Relaxed structures from a DFT study of Si on Ta's site paired with one Ta vacancy in TaSi2 (P6222)

They can include metastable forms and reference structures, such as a clean host or a free molecule. Learned potentials proposed many of the starting structures, and made any amorphous part.

A periodic cell (Si109Ta52), relaxed in r2SCAN:
161
Lattice="0 0 -13.1139 -7.1649 -12.41 0 -14.3298 0 0" pbc="T T T"
Si -20.354 -11.751 -12.021
Si -15.58 -11.75 -12.019
Si -10.8 -11.745 -12.024
Ta -17.909 -10.338 -12.02
Ta -13.133 -10.332 -12.025
Ta -8.354 -10.335 -12.027
Si -15.462 -8.914 -12.025
Si -10.688 -8.915 -12.032
Si -5.902 -8.922 -12.027
Si -17.962 -7.612 -12.021
Si -13.195 -7.605 -12.019
Si -8.418 -7.611 -12.028
Ta -15.515 -6.203 -12.019
Ta -10.748 -6.203 -12.026
Ta -5.963 -6.201 -12.024
Si -13.075 -4.798 -12.017
Si -8.29 -4.787 -12.025
Si -3.507 -4.796 -12.016
Si -15.571 -3.487 -12.023
Si -10.805 -3.484 -12.021
Si -6.023 -3.478 -12.025
Ta -13.129 -2.065 -12.016
Ta -8.352 -2.062 -12.019
Ta -3.575 -2.064 -12.021
Si -1.133 -0.653 -12.018
Si -10.682 -0.649 -12.017
Si -5.905 -0.646 -12.023
Si -9.536 -6.953 -9.864
Ta -14.328 -12.401 -9.837
Ta -9.549 -12.406 -9.833
Si -16.717 -11.094 -9.836
Si -11.937 -11.09 -9.84
Si -7.162 -11.101 -9.839
Si -19.107 -9.583 -9.833
Si -14.34 -9.573 -9.835
Si -9.553 -9.568 -9.841
Ta -16.713 -8.275 -9.832
Ta -11.934 -8.267 -9.834
Ta -7.161 -8.273 -9.848
Si -14.335 -6.974 -9.819
Si -4.768 -6.962 -9.843
Si -16.699 -5.439 -9.827
Si -11.926 -5.437 -9.83
Si -7.15 -5.437 -9.848
Ta -14.323 -4.135 -9.824
Ta -9.54 -4.126 -9.843
Ta -4.765 -4.131 -9.842
Si -11.924 -2.833 -9.828
Si -7.152 -2.819 -9.836
Si -2.372 -2.837 -9.828
Si -14.33 -1.32 -9.829
Si -9.55 -1.314 -9.831
Si -4.77 -1.304 -9.841
Ta -11.939 -0.007 -9.835
Si -17.854 -11.765 -7.65
Si -13.077 -11.748 -7.659
Ta -10.746 -10.325 -7.654
Si -13.197 -8.953 -7.67
Si -8.397 -8.926 -7.661
Ta -17.915 -6.212 -7.675
Ta -13.107 -6.23 -7.65
Ta -8.334 -6.194 -7.691
Si -13.056 -3.503 -7.657
Si -8.281 -3.48 -7.652
Si -3.521 -3.483 -7.654
Ta -5.956 -2.059 -7.651
Si -13.183 -0.664 -7.652
Si -3.633 -0.651 -7.654
Si -8.412 -0.646 -7.65
Si -8.299 -11.764 -7.645
Ta -15.541 -10.33 -7.649
Ta -5.974 -10.348 -7.649
Si -17.976 -8.926 -7.647
Si -5.913 -7.614 -7.648
Si -15.532 -7.498 -7.555
Si -10.655 -7.546 -7.638
Si -15.521 -4.933 -7.553
Si -10.702 -4.892 -7.599
Si -6.006 -4.789 -7.645
Ta -15.506 -2.092 -7.635
Ta -10.725 -2.093 -7.634
Si -20.363 -11.756 -5.463
Si -10.82 -11.751 -5.466
Si -15.586 -11.744 -5.461
Ta -17.943 -10.359 -5.468
Ta -13.17 -10.337 -5.465
Ta -8.374 -10.311 -5.464
Si -10.718 -8.978 -5.457
Si -5.914 -8.906 -5.47
Si -13.564 -7.672 -5.49
Si -17.95 -7.603 -5.46
Si -8.444 -7.554 -5.487
Si -11.445 -6.547 -5.466
Ta -5.961 -6.198 -5.455
Si -13.25 -4.765 -5.498
Si -8.296 -4.79 -5.465
Si -3.432 -4.828 -5.477
Si -6.016 -3.493 -5.471
Ta -13.1 -2.084 -5.471
Ta -8.343 -2.059 -5.467
Ta -3.568 -2.079 -5.465
Si -10.688 -0.675 -5.458
Si -5.908 -0.655 -5.463
Si -1.131 -0.674 -5.459
Si -15.57 -8.927 -5.445
Si -15.598 -3.571 -5.443
Si -10.778 -3.544 -5.439
Si -16.637 -5.564 -3.368
Ta -19.109 -12.402 -3.28
Ta -14.325 -12.403 -3.28
Ta -9.554 -12.398 -3.285
Si -16.726 -11.091 -3.276
Si -11.946 -11.088 -3.281
Si -7.172 -11.084 -3.28
Si -19.128 -9.573 -3.284
Si -14.358 -9.578 -3.277
Si -9.579 -9.538 -3.277
Ta -11.989 -8.208 -3.335
Ta -7.192 -8.243 -3.296
Si -4.77 -6.955 -3.281
Si -14.46 -6.835 -3.342
Si -9.594 -6.817 -3.341
Si -11.875 -5.435 -3.293
Si -7.158 -5.437 -3.279
Ta -4.748 -4.147 -3.292
Si -11.921 -2.808 -3.279
Si -7.138 -2.825 -3.287
Si -2.374 -2.828 -3.27
Si -14.326 -1.316 -3.283
Si -9.545 -1.309 -3.277
Si -4.768 -1.311 -3.276
Ta -16.755 -8.285 -3.236
Ta -14.302 -4.132 -3.246
Ta -9.524 -4.114 -3.239
Si -17.854 -11.752 -1.09
Si -8.302 -11.751 -1.097
Si -13.075 -11.746 -1.093
Ta -15.519 -10.339 -1.087
Ta -10.747 -10.327 -1.101
Ta -5.979 -10.337 -1.094
Si -17.983 -8.925 -1.083
Si -13.194 -8.904 -1.111
Si -8.424 -8.91 -1.101
Si -15.457 -7.612 -1.097
Si -10.689 -7.606 -1.123
Si -5.918 -7.612 -1.103
Ta -13.135 -6.199 -1.11
Ta -8.351 -6.197 -1.092
Ta -3.581 -6.198 -1.095
Si -15.594 -4.795 -1.099
Si -10.791 -4.78 -1.074
Si -6.011 -4.787 -1.099
Si -13.065 -3.483 -1.083
Si -8.281 -3.47 -1.085
Si -3.511 -3.49 -1.095
Ta -15.518 -2.067 -1.09
Ta -10.744 -2.057 -1.085
Ta -5.958 -2.063 -1.093
Si -13.193 -0.649 -1.091
Si -8.414 -0.648 -1.092
Si -3.635 -0.647 -1.095

A periodic cell (Si109Ta52), relaxed in r2SCAN:
161
Lattice="0 0 -13.1139 -7.1649 -12.41 0 -14.3298 0 0" pbc="T T T"
Si -13.109 -7.507 -12.11
Si -13.1 -4.945 -12.131
Si -20.346 -11.77 -12.016
Si -15.566 -11.758 -12.007
Si -10.786 -11.775 -11.988
Ta -13.114 -10.368 -11.975
Ta -8.334 -10.351 -12.004
Ta -17.893 -10.345 -12.008
Si -15.416 -8.93 -12.027
Si -10.662 -8.913 -12.024
Si -5.897 -8.934 -12.008
Si -17.969 -7.622 -12.007
Si -8.419 -7.627 -12.02
Ta -15.515 -6.192 -11.959
Ta -10.72 -6.221 -11.988
Ta -5.971 -6.215 -12.005
Si -8.299 -4.809 -12.013
Si -3.51 -4.791 -12.013
Si -15.574 -3.505 -12.04
Si -10.788 -3.486 -12.004
Si -6.024 -3.493 -12.007
Ta -13.127 -2.09 -12.025
Ta -8.345 -2.074 -12.005
Ta -3.578 -2.075 -12.009
Si -10.667 -0.659 -12.007
Si -5.899 -0.672 -12.004
Si -1.119 -0.664 -12.012
Ta -16.701 -8.289 -9.853
Si -14.265 -6.954 -9.854
Ta -14.286 -4.122 -9.884
Ta -14.311 -12.408 -9.816
Si -16.699 -11.1 -9.828
Si -11.91 -11.102 -9.804
Si -7.145 -11.102 -9.823
Si -19.094 -9.588 -9.827
Si -14.287 -9.582 -9.818
Si -9.543 -9.586 -9.828
Ta -11.92 -8.288 -9.833
Ta -7.148 -8.271 -9.822
Si -9.55 -6.967 -9.811
Si -4.763 -6.964 -9.821
Si -16.724 -5.468 -9.847
Si -11.944 -5.453 -9.824
Si -7.152 -5.453 -9.822
Ta -9.54 -4.141 -9.82
Ta -4.765 -4.135 -9.828
Si -11.923 -2.838 -9.839
Si -7.153 -2.834 -9.82
Si -2.365 -2.808 -9.847
Si -14.304 -1.313 -9.835
Si -9.532 -1.311 -9.827
Si -4.76 -1.312 -9.82
Ta -11.923 -0.006 -9.832
Ta -2.363 -0.006 -9.818
Si -15.353 -7.776 -7.765
Si -15.586 -4.593 -7.823
Si -13.058 -3.47 -7.65
Ta -10.729 -2.06 -7.65
Si -17.836 -11.754 -7.644
Si -13.056 -11.762 -7.637
Si -8.287 -11.727 -7.632
Ta -15.495 -10.366 -7.64
Ta -20.289 -10.334 -7.64
Ta -10.722 -10.339 -7.628
Si -17.958 -8.938 -7.646
Si -13.128 -8.925 -7.613
Si -8.418 -8.927 -7.634
Si -10.678 -7.63 -7.63
Si -5.901 -7.619 -7.634
Ta -17.88 -6.21 -7.629
Ta -13.143 -6.208 -7.61
Ta -8.348 -6.202 -7.638
Si -10.802 -4.792 -7.646
Si -6.021 -4.796 -7.638
Si -8.287 -3.48 -7.636
Si -3.543 -3.451 -7.65
Ta -5.96 -2.068 -7.636
Ta -1.192 -2.027 -7.643
Si -8.403 -0.668 -7.639
Si -13.179 -0.642 -7.65
Si -3.626 -0.647 -7.633
Si -15.67 -6.137 -6.227
Si -20.351 -11.743 -5.45
Ta -17.911 -10.353 -5.451
Ta -13.12 -10.369 -5.478
Si -5.908 -8.932 -5.453
Si -8.403 -7.609 -5.453
Ta -10.71 -6.174 -5.483
Si -3.529 -4.754 -5.459
Si -13 -4.725 -5.467
Si -10.78 -3.461 -5.459
Si -6.018 -3.487 -5.452
Ta -13.105 -2.034 -5.469
Si -10.674 -0.653 -5.454
Si -15.564 -11.756 -5.442
Si -10.798 -11.744 -5.439
Ta -8.367 -10.331 -5.432
Si -15.478 -9.01 -5.425
Si -10.785 -8.907 -5.372
Si -18.029 -7.665 -5.431
Ta -5.969 -6.21 -5.448
Si -8.298 -4.798 -5.444
Si -15.586 -3.432 -5.439
Ta -8.342 -2.068 -5.444
Ta -3.57 -2.06 -5.445
Si -5.896 -0.662 -5.437
Si -1.118 -0.647 -5.446
Si -12.928 -7.686 -5.185
Si -14.961 -6.505 -4.211
Ta -19.084 -12.396 -3.273
Si -16.688 -11.082 -3.267
Si -11.898 -11.077 -3.254
Si -7.164 -11.084 -3.257
Si -19.09 -9.574 -3.265
Si -14.231 -9.509 -3.292
Ta -7.165 -8.279 -3.265
Si -9.6 -7.027 -3.282
Si -4.765 -6.96 -3.259
Si -7.176 -5.473 -3.268
Si -11.898 -5.349 -3.275
Ta -14.309 -4.12 -3.289
Ta -4.772 -4.132 -3.264
Si -11.922 -2.805 -3.281
Si -7.158 -2.835 -3.258
Si -2.374 -2.797 -3.256
Si -14.31 -1.308 -3.272
Si -9.528 -1.305 -3.261
Si -4.763 -1.289 -3.256
Ta -2.369 -0.003 -3.264
Ta -14.303 -12.384 -3.248
Si -9.612 -9.536 -3.235
Ta -16.678 -8.257 -3.235
Si -16.767 -5.406 -3.201
Ta -9.551 -4.142 -3.249
Ta -13.416 -7.163 -2.432
Si -10.9 -7.621 -1.207
Si -17.822 -11.754 -1.081
Si -13.033 -11.784 -1.07
Si -8.277 -11.765 -1.08
Ta -15.483 -10.359 -1.083
Ta -20.28 -10.343 -1.079
Si -17.942 -8.93 -1.067
Si -8.414 -8.936 -1.077
Si -5.912 -7.621 -1.076
Ta -8.378 -6.218 -1.096
Ta -3.594 -6.206 -1.061
Si -15.468 -4.89 -1.1
Si -10.828 -4.811 -1.05
Si -6.03 -4.81 -1.083
Si -13.041 -3.537 -1.094
Si -8.307 -3.492 -1.071
Si -3.486 -3.502 -1.076
Ta -15.495 -2.079 -1.079
Ta -10.737 -2.069 -1.079
Ta -5.95 -2.092 -1.08
Si -13.166 -0.673 -1.091
Si -8.4 -0.656 -1.073
Si -3.613 -0.676 -1.078
Ta -10.692 -10.399 -1.03
Si -12.982 -9.117 -1.019
Si -15.512 -7.572 -1.005

A periodic cell (Si109Ta52), relaxed in r2SCAN:
161
Lattice="0 0 -13.1139 -7.1649 -12.41 0 -14.3298 0 0" pbc="T T T"
Si -13.13 -7.483 -12.096
Si -13.119 -4.943 -12.101
Si -20.351 -11.778 -12.018
Si -15.57 -11.758 -12.004
Si -10.79 -11.745 -12.002
Ta -17.905 -10.36 -12.009
Ta -8.346 -10.351 -12.015
Ta -13.118 -10.325 -12.018
Si -15.464 -8.937 -11.997
Si -10.682 -8.926 -12.02
Si -5.901 -8.941 -12.015
Si -17.95 -7.636 -12.007
Si -8.409 -7.63 -12.019
Ta -15.525 -6.207 -11.993
Ta -10.724 -6.22 -11.982
Ta -5.962 -6.213 -12.02
Si -8.296 -4.801 -12.015
Si -3.521 -4.802 -12.008
Si -15.577 -3.493 -11.996
Si -10.789 -3.497 -12.007
Si -6.026 -3.485 -12.012
Ta -13.135 -2.098 -12.031
Ta -8.349 -2.071 -12.014
Ta -3.578 -2.069 -12.021
Si -10.679 -0.667 -12.01
Si -1.125 -0.654 -12.001
Si -5.906 -0.642 -12.016
Si -16.734 -5.457 -9.88
Si -11.916 -2.83 -9.857
Si -2.364 -2.834 -9.852
Ta -14.318 -12.403 -9.826
Si -16.704 -11.096 -9.82
Si -11.937 -11.093 -9.832
Si -7.156 -11.109 -9.827
Si -19.099 -9.599 -9.824
Si -14.317 -9.563 -9.825
Si -9.547 -9.591 -9.832
Ta -16.707 -8.286 -9.816
Ta -11.936 -8.276 -9.836
Ta -7.16 -8.289 -9.829
Si -14.313 -6.992 -9.832
Si -9.544 -6.976 -9.822
Si -4.786 -6.991 -9.848
Si -7.163 -5.466 -9.839
Si -11.948 -5.45 -9.836
Ta -14.31 -4.138 -9.845
Ta -9.539 -4.147 -9.825
Ta -4.775 -4.143 -9.832
Si -7.161 -2.834 -9.831
Si -14.311 -1.329 -9.834
Si -9.536 -1.311 -9.829
Si -4.773 -1.309 -9.835
Ta -11.93 -0.012 -9.833
Ta -2.376 -0.012 -9.823
Si -13.074 -11.748 -7.652
Ta -17.915 -6.255 -7.724
Si -15.582 -5.004 -7.742
Si -6.056 -4.799 -7.67
Si -12.995 -3.472 -7.711
Si -3.483 -3.451 -7.695
Ta -15.506 -2.08 -7.667
Si -13.187 -0.653 -7.653
Si -3.642 -0.653 -7.652
Si -17.847 -11.758 -7.647
Si -8.289 -11.779 -7.634
Ta -20.297 -10.354 -7.637
Ta -15.518 -10.323 -7.631
Ta -10.738 -10.35 -7.645
Si -17.966 -8.943 -7.634
Si -13.174 -8.915 -7.649
Si -8.415 -8.941 -7.643
Si -10.695 -7.617 -7.644
Si -5.904 -7.644 -7.641
Si -15.509 -7.511 -7.557
Ta -13.136 -6.175 -7.649
Ta -8.351 -6.214 -7.643
Si -10.785 -4.813 -7.644
Si -8.297 -3.48 -7.643
Ta -10.724 -2.073 -7.647
Ta -5.966 -2.065 -7.649
Si -8.407 -0.643 -7.639
Si -14.827 -3.842 -5.879
Si -3.957 -4.787 -5.744
Si -20.352 -11.767 -5.453
Si -10.804 -11.767 -5.466
Si -15.572 -11.737 -5.453
Ta -17.91 -10.359 -5.459
Ta -8.346 -10.357 -5.458
Ta -13.132 -10.331 -5.468
Si -10.688 -8.928 -5.475
Si -5.878 -8.937 -5.452
Si -17.905 -7.62 -5.458
Si -13.265 -7.61 -5.489
Si -8.401 -7.639 -5.453
Ta -6.009 -6.238 -5.456
Si -8.308 -4.809 -5.45
Si -10.757 -3.486 -5.456
Ta -8.355 -2.072 -5.456
Ta -3.623 -2.073 -5.482
Ta -13.066 -2.047 -5.474
Si -10.669 -0.655 -5.46
Si -1.138 -0.718 -5.452
Si -5.915 -0.645 -5.466
Si -15.434 -8.846 -5.429
Ta -10.694 -6.214 -5.445
Si -6.078 -3.46 -5.447
Si -12.837 -4.86 -5.328
Si -16.578 -4.168 -4.502
Ta -9.553 -12.373 -3.266
Si -16.705 -11.113 -3.27
Si -11.941 -11.082 -3.267
Si -7.15 -11.109 -3.269
Si -19.091 -9.591 -3.269
Si -14.311 -9.628 -3.268
Si -9.54 -9.584 -3.266
Ta -11.924 -8.286 -3.307
Ta -7.148 -8.294 -3.265
Si -9.539 -6.978 -3.257
Si -4.737 -6.966 -3.278
Si -7.146 -5.463 -3.26
Ta -14.291 -4.164 -3.275
Ta -9.548 -4.165 -3.253
Ta -4.778 -4.132 -3.259
Si -11.92 -2.834 -3.271
Si -7.171 -2.84 -3.254
Si -14.318 -1.345 -3.274
Si -9.542 -1.323 -3.268
Si -4.817 -1.285 -3.273
Ta -11.926 -0.005 -3.269
Ta -7.163 -0.005 -3.268
Ta -16.698 -8.339 -3.221
Si -14.184 -6.899 -3.228
Si -11.994 -5.597 -3.107
Si -2.584 -2.5 -3.056
Si -16.358 -5.873 -3.043
Si -17.839 -11.768 -1.082
Si -8.282 -11.767 -1.08
Si -13.075 -11.735 -1.086
Ta -20.29 -10.353 -1.085
Ta -15.504 -10.34 -1.072
Ta -10.733 -10.346 -1.079
Si -17.955 -8.937 -1.062
Si -8.422 -8.929 -1.084
Si -13.191 -8.848 -1.1
Si -10.707 -7.612 -1.083
Si -5.899 -7.628 -1.089
Ta -8.339 -6.217 -1.085
Ta -3.591 -6.213 -1.059
Si -6.024 -4.798 -1.086
Si -13.037 -3.577 -1.09
Si -8.308 -3.497 -1.072
Si -3.509 -3.535 -1.055
Ta -10.739 -2.093 -1.08
Ta -5.963 -2.075 -1.078
Si -13.177 -0.682 -1.095
Si -8.414 -0.655 -1.08
Si -3.65 -0.627 -1.063
Si -15.352 -7.633 -1.027
Si -15.528 -4.774 -1.03
Si -10.842 -4.827 -1.05
Ta -15.493 -2.064 -1.037

A periodic cell (Si109Ta52), relaxed in r2SCAN:
161
Lattice="0 0 -13.1139 -7.1649 -12.41 0 -14.3298 0 0" pbc="T T T"
Si -20.364 -11.767 -12.023
Si -15.587 -11.764 -12.017
Si -10.806 -11.76 -12.018
Ta -17.917 -10.351 -12.019
Ta -13.139 -10.349 -12.017
Ta -8.364 -10.349 -12.021
Si -15.464 -8.93 -12.021
Si -10.697 -8.926 -12.023
Si -5.916 -8.936 -12.025
Si -17.979 -7.627 -12.025
Si -13.194 -7.615 -12.017
Si -8.432 -7.618 -12.016
Ta -15.522 -6.21 -12.026
Ta -10.754 -6.211 -12.019
Ta -5.976 -6.212 -12.024
Si -13.074 -4.809 -12.02
Si -8.307 -4.801 -12.021
Si -3.521 -4.803 -12.028
Si -15.581 -3.498 -12.033
Si -10.807 -3.499 -12.026
Si -6.037 -3.491 -12.027
Ta -13.136 -2.082 -12.025
Ta -8.36 -2.076 -12.02
Ta -3.585 -2.078 -12.027
Si -10.689 -0.663 -12.019
Si -5.915 -0.662 -12.021
Si -1.139 -0.668 -12.024
Si -16.733 -5.46 -9.865
Ta -14.33 -12.407 -9.835
Si -16.719 -11.099 -9.831
Si -11.939 -11.093 -9.829
Si -7.169 -11.109 -9.841
Si -19.117 -9.595 -9.836
Si -14.345 -9.581 -9.828
Si -9.567 -9.576 -9.828
Ta -16.73 -8.287 -9.843
Ta -11.946 -8.279 -9.824
Ta -7.175 -8.283 -9.842
Si -14.343 -6.976 -9.831
Si -9.57 -6.975 -9.828
Si -4.789 -6.976 -9.848
Si -7.171 -5.452 -9.843
Si -11.933 -5.439 -9.82
Ta -14.334 -4.146 -9.834
Ta -9.556 -4.138 -9.832
Ta -4.778 -4.141 -9.848
Si -11.929 -2.841 -9.835
Si -7.162 -2.83 -9.833
Si -2.386 -2.845 -9.841
Si -14.332 -1.323 -9.84
Si -9.552 -1.319 -9.836
Si -4.777 -1.313 -9.839
Ta -11.941 -0.012 -9.837
Ta -2.39 -0.008 -9.833
Si -17.857 -11.768 -7.65
Si -8.306 -11.762 -7.654
Si -13.086 -11.75 -7.652
Ta -5.983 -10.354 -7.651
Si -17.988 -8.934 -7.652
Si -13.213 -8.911 -7.658
Si -8.418 -8.931 -7.654
Ta -13.162 -6.184 -7.651
Ta -8.354 -6.201 -7.675
Ta -3.604 -6.219 -7.691
Si -13.072 -3.46 -7.67
Si -3.542 -3.487 -7.661
Ta -15.523 -2.089 -7.654
Si -13.192 -0.666 -7.659
Si -8.415 -0.648 -7.65
Ta -15.544 -10.32 -7.634
Ta -10.763 -10.322 -7.635
Si -5.933 -7.624 -7.645
Si -15.566 -7.522 -7.601
Si -10.748 -7.48 -7.554
Si -15.614 -4.868 -7.638
Si -10.737 -4.915 -7.555
Si -6.026 -4.799 -7.648
Si -8.293 -3.487 -7.647
Ta -10.728 -2.083 -7.649
Ta -5.965 -2.065 -7.649
Si -3.64 -0.65 -7.645
Si -20.36 -11.759 -5.463
Si -15.581 -11.738 -5.458
Si -10.808 -11.74 -5.459
Ta -17.926 -10.354 -5.468
Ta -13.169 -10.329 -5.471
Ta -8.371 -10.335 -5.465
Si -5.922 -8.921 -5.471
Si -17.973 -7.623 -5.465
Si -13.016 -7.649 -5.5
Si -8.506 -7.586 -5.478
Ta -5.978 -6.216 -5.455
Si -14.821 -5.866 -5.467
Si -3.496 -4.859 -5.487
Si -8.319 -4.811 -5.46
Si -12.704 -4.742 -5.49
Si -6.026 -3.507 -5.47
Si -15.552 -3.437 -5.457
Ta -13.098 -2.077 -5.465
Ta -8.326 -2.055 -5.468
Ta -3.565 -2.103 -5.464
Si -10.683 -0.669 -5.461
Si -5.906 -0.658 -5.464
Si -1.119 -0.663 -5.466
Si -15.492 -8.87 -5.439
Si -10.669 -8.843 -5.444
Si -10.698 -3.485 -5.446
Si -9.631 -6.85 -3.368
Si -16.724 -11.104 -3.278
Si -11.942 -11.098 -3.283
Si -7.171 -11.103 -3.276
Si -19.131 -9.589 -3.287
Si -14.348 -9.605 -3.279
Si -9.564 -9.586 -3.27
Ta -7.19 -8.266 -3.292
Si -14.394 -6.978 -3.293
Si -4.782 -6.977 -3.279
Si -16.675 -5.596 -3.34
Si -11.808 -5.58 -3.341
Si -7.168 -5.458 -3.281
Ta -14.28 -4.206 -3.336
Ta -4.748 -4.171 -3.296
Si -2.36 -2.875 -3.277
Si -11.911 -2.836 -3.277
Si -7.141 -2.84 -3.284
Si -14.323 -1.326 -3.281
Si -9.543 -1.323 -3.276
Si -4.767 -1.33 -3.28
Ta -11.944 -0.011 -3.28
Ta -7.16 -0.011 -3.281
Ta -2.385 -0.016 -3.285
Ta -16.745 -8.299 -3.239
Ta -11.966 -8.281 -3.246
Ta -9.514 -4.128 -3.236
Si -17.855 -11.765 -1.092
Si -13.076 -11.764 -1.091
Si -8.304 -11.766 -1.095
Ta -15.525 -10.356 -1.085
Ta -5.981 -10.351 -1.093
Ta -10.751 -10.347 -1.09
Si -17.988 -8.944 -1.085
Si -13.204 -8.931 -1.083
Si -8.428 -8.924 -1.095
Si -15.478 -7.633 -1.075
Si -10.675 -7.618 -1.1
Si -5.928 -7.627 -1.099
Ta -13.134 -6.214 -1.11
Ta -8.358 -6.215 -1.095
Ta -3.588 -6.216 -1.092
Si -15.58 -4.808 -1.123
Si -10.812 -4.802 -1.097
Si -6.021 -4.801 -1.103
Si -13.075 -3.51 -1.111
Si -8.285 -3.488 -1.083
Si -3.515 -3.503 -1.101
Ta -15.522 -2.087 -1.101
Ta -10.75 -2.074 -1.087
Ta -5.96 -2.076 -1.094
Si -13.194 -0.667 -1.093
Si -8.415 -0.662 -1.09
Si -3.637 -0.663 -1.097

A periodic cell (Si109Ta52), relaxed in r2SCAN:
161
Lattice="0 0 -13.1139 -7.1649 -12.41 0 -14.3298 0 0" pbc="T T T"
Si -20.35 -11.759 -12.034
Si -15.58 -11.755 -12.027
Si -10.799 -11.751 -12.023
Ta -17.904 -10.335 -12.031
Ta -13.126 -10.341 -12.021
Ta -8.35 -10.337 -12.023
Si -15.453 -8.918 -12.027
Si -10.681 -8.921 -12.022
Si -5.901 -8.923 -12.023
Si -17.962 -7.614 -12.023
Si -13.18 -7.607 -12.018
Si -8.416 -7.609 -12.012
Ta -15.517 -6.201 -12.023
Ta -10.742 -6.198 -12.016
Ta -5.96 -6.202 -12.015
Si -13.063 -4.785 -12.024
Si -8.304 -4.793 -12.011
Si -3.508 -4.788 -12.02
Si -15.566 -3.475 -12.028
Si -10.799 -3.478 -12.023
Si -6.028 -3.48 -12.019
Ta -13.126 -2.068 -12.031
Ta -8.357 -2.068 -12.023
Ta -3.577 -2.062 -12.026
Si -10.691 -0.659 -12.035
Si -5.904 -0.652 -12.023
Si -1.124 -0.654 -12.025
Si -16.712 -11.096 -9.851
Si -14.301 -6.947 -9.854
Si -2.382 -2.834 -9.858
Si -9.551 -1.307 -9.851
Ta -14.322 -12.398 -9.84
Ta -9.547 -12.405 -9.848
Si -11.928 -11.087 -9.834
Si -7.151 -11.105 -9.845
Si -19.108 -9.591 -9.844
Si -14.319 -9.57 -9.842
Si -9.55 -9.574 -9.837
Ta -16.708 -8.276 -9.835
Ta -11.928 -8.274 -9.839
Ta -7.151 -8.274 -9.842
Si -9.548 -6.975 -9.83
Si -4.76 -6.961 -9.828
Si -16.718 -5.45 -9.832
Si -11.926 -5.42 -9.82
Si -7.158 -5.439 -9.837
Ta -14.329 -4.135 -9.843
Ta -9.555 -4.126 -9.813
Ta -4.769 -4.131 -9.838
Si -11.95 -2.845 -9.823
Si -7.156 -2.814 -9.835
Si -14.322 -1.287 -9.85
Si -4.771 -1.307 -9.843
Ta -11.933 -0.003 -9.843
Si -17.847 -11.758 -7.668
Si -13.071 -11.736 -7.659
Si -8.298 -11.745 -7.672
Ta -20.295 -10.372 -7.656
Ta -15.516 -10.332 -7.671
Si -17.959 -8.973 -7.676
Si -8.415 -8.928 -7.665
Ta -13.127 -6.17 -7.673
Ta -8.326 -6.205 -7.672
Si -3.514 -3.475 -7.658
Ta -5.944 -2.062 -7.656
Ta -10.769 -2.044 -7.67
Ta -1.232 -2.035 -7.709
Si -8.419 -0.632 -7.665
Si -3.633 -0.635 -7.654
Ta -10.744 -10.316 -7.646
Si -13.177 -8.908 -7.645
Si -15.442 -7.571 -7.648
Si -5.918 -7.643 -7.643
Si -10.721 -7.523 -7.581
Ta -17.887 -6.24 -7.6
Si -15.558 -4.809 -7.63
Si -6.008 -4.786 -7.644
Si -8.272 -3.479 -7.644
Si -13.21 -3.258 -7.616
Si -13.152 -0.752 -7.591
Si -10.688 -5.006 -7.523
Si -20.369 -11.836 -5.46
Si -15.578 -11.726 -5.471
Si -10.772 -11.735 -5.466
Ta -17.926 -10.359 -5.475
Ta -8.374 -10.351 -5.466
Ta -13.125 -10.335 -5.467
Si -15.413 -8.988 -5.46
Si -6.053 -9.011 -5.466
Si -18.294 -7.805 -5.466
Si -12.979 -7.59 -5.47
Si -8.493 -7.587 -5.473
Si -16.311 -6.66 -5.466
Ta -5.992 -6.209 -5.458
Si -14.395 -5.555 -5.466
Si -8.272 -4.829 -5.457
Si -3.548 -4.718 -5.472
Ta -12.238 -4.306 -5.467
Si -6.002 -3.492 -5.462
Si -15.448 -3.309 -5.463
Si -10.243 -3.158 -5.467
Ta -3.57 -2.063 -5.466
Ta -8.189 -1.971 -5.466
Si -1.068 -0.678 -5.489
Si -10.707 -0.615 -5.475
Si -5.857 -0.625 -5.466
Si -10.674 -8.86 -5.444
Si -12.066 -2.618 -3.407
Si -14.263 -1.387 -3.352
Ta -19.09 -12.382 -3.26
Ta -14.311 -12.392 -3.277
Si -16.701 -11.085 -3.289
Si -11.92 -11.103 -3.278
Si -7.162 -11.098 -3.268
Si -19.131 -9.578 -3.289
Si -14.319 -9.58 -3.275
Si -9.543 -9.589 -3.26
Ta -7.188 -8.254 -3.276
Ta -16.735 -8.234 -3.332
Si -14.331 -6.934 -3.303
Si -9.615 -6.879 -3.341
Si -4.808 -6.931 -3.256
Si -11.815 -5.676 -3.32
Si -16.665 -5.452 -3.284
Si -7.164 -5.442 -3.264
Ta -9.542 -4.169 -3.263
Ta -14.295 -4.149 -3.26
Ta -4.763 -4.136 -3.262
Si -7.144 -2.839 -3.267
Si -2.36 -2.822 -3.288
Si -9.537 -1.288 -3.289
Si -4.757 -1.316 -3.273
Ta -2.364 -0.011 -3.287
Ta -11.931 -8.324 -3.224
Si -17.842 -11.753 -1.096
Si -13.07 -11.752 -1.089
Si -8.29 -11.758 -1.096
Ta -15.514 -10.339 -1.095
Ta -10.739 -10.34 -1.085
Ta -5.964 -10.33 -1.09
Si -17.961 -8.916 -1.105
Si -13.198 -8.92 -1.075
Si -8.416 -8.915 -1.087
Si -15.467 -7.617 -1.101
Si -10.664 -7.624 -1.083
Si -5.918 -7.617 -1.089
Ta -13.132 -6.206 -1.09
Ta -8.357 -6.197 -1.089
Ta -3.579 -6.196 -1.098
Si -15.554 -4.776 -1.079
Si -10.827 -4.791 -1.11
Si -6.024 -4.789 -1.082
Si -13.045 -3.483 -1.112
Si -8.295 -3.482 -1.082
Si -3.505 -3.479 -1.091
Ta -10.738 -2.076 -1.12
Ta -5.956 -2.068 -1.093
Ta -1.188 -2.057 -1.093
Si -8.403 -0.654 -1.098
Si -3.624 -0.65 -1.098
Si -13.202 -0.645 -1.103
